Relaxed structures: I41/amd YSi2(103) on Fm-3m Ir(100)

1 cell of YSi2(103) on 5 of Ir(100), with [010] along [001]; the film is strained by +1.9% and −3.0% in the plane and +1.1% along its normal. The learned potential PET-MAD placed the film on the substrate, for up to three pairs of terminations. DFT then relaxed up to 6 Å on each side of the interface, with the rest of the substrate held and the rest of the film rigid, and the same atoms of each slab alone.

The interface (35 Ir, 16 Si and 8 Y atoms), relaxed in r2SCAN+rVV10:
59
Lattice="2.71 2.71 0 -8.1302 5.4201 0 0 0 38.4" pbc="T T F"
Ir -2.705 2.704 7.158
Ir 0.005 2.704 7.158
Ir -5.415 5.414 7.158
Ir -2.705 5.414 7.158
Ir -5.415 8.124 7.158
Ir -1.352 1.351 8.983
Ir -4.062 4.062 8.983
Ir -1.352 4.062 8.983
Ir -6.772 6.772 8.983
Ir -4.062 6.772 8.983
Ir -2.709 2.709 10.911
Ir 0.001 2.709 10.911
Ir -5.419 5.419 10.911
Ir -2.709 5.419 10.911
Ir -5.419 8.129 10.911
Ir -1.355 1.355 12.842
Ir 1.355 1.355 12.842
Ir -4.065 4.065 12.842
Ir -1.355 4.065 12.842
Ir -4.065 6.775 12.842
Ir -2.707 2.706 14.767
Ir 0 2.711 14.76
Ir -5.423 5.424 14.772
Ir -2.711 5.421 14.759
Ir -5.414 8.122 14.767
Ir -1.35 1.349 16.631
Ir -4.069 4.07 16.641
Ir -1.357 4.069 16.644
Ir -6.763 6.765 16.654
Ir -4.065 6.773 16.676
Ir -2.697 2.697 18.555
Ir 0.005 2.707 18.617
Ir -5.433 5.436 18.642
Ir -2.708 5.418 18.627
Ir -5.383 8.094 18.735
Si -4.066 4.066 19.973
Si -1.344 1.347 20.057
Si 1.341 1.369 20.211
Y -1.312 4.021 20.961
Y -4.074 6.779 21.306
Si -3.828 3.82 22.336
Si -2.13 2.12 22.947
Si -5.177 5.173 23.66
Y 0.656 2.051 23.769
Si -4.588 7.292 24.444
Y -2.245 4.938 24.566
Si -2.029 2.029 25.285
Si -0.463 0.436 26.057
Si -3.32 3.308 26.791
Y -5.626 5.607 26.768
Y -0.421 3.119 27.572
Si -2.713 5.409 27.568
Si -0.176 0.16 28.329
Si -3.978 6.672 29.091
Y -3.727 3.71 29.892
Si -1.407 1.395 29.956
Y -6.576 6.56 30.526
Si -0.782 3.48 30.796
Si -3.714 6.407 31.356

The strained slab of I41/amd YSi2(103) alone (16 Si and 8 Y atoms), relaxed in r2SCAN+rVV10:
24
Lattice="2.71 2.71 0 -8.1302 5.4201 0 0 0 25.6" pbc="T T F"
Si -4.11 4.127 7.144
Si 1.094 1.63 7.651
Y -1.249 3.972 7.963
Si -1.005 1.016 8.444
Y -4.105 6.843 8.589
Si -3.811 3.834 9.389
Si -2.206 2.209 10.118
Y 0.709 2.011 10.884
Si -5.11 5.125 10.866
Y -2.197 4.905 11.692
Si -4.53 7.253 11.654
Si -1.959 1.971 12.423
Si -0.394 0.379 13.196
Si -3.25 3.25 13.93
Y -5.556 5.55 13.907
Y -0.351 3.061 14.711
Si -2.643 5.352 14.707
Si -0.106 0.102 15.468
Si -3.908 6.614 16.229
Y -3.657 3.652 17.031
Si -1.337 1.337 17.095
Y -6.506 6.503 17.665
Si -0.712 3.423 17.934
Si -3.644 6.349 18.495
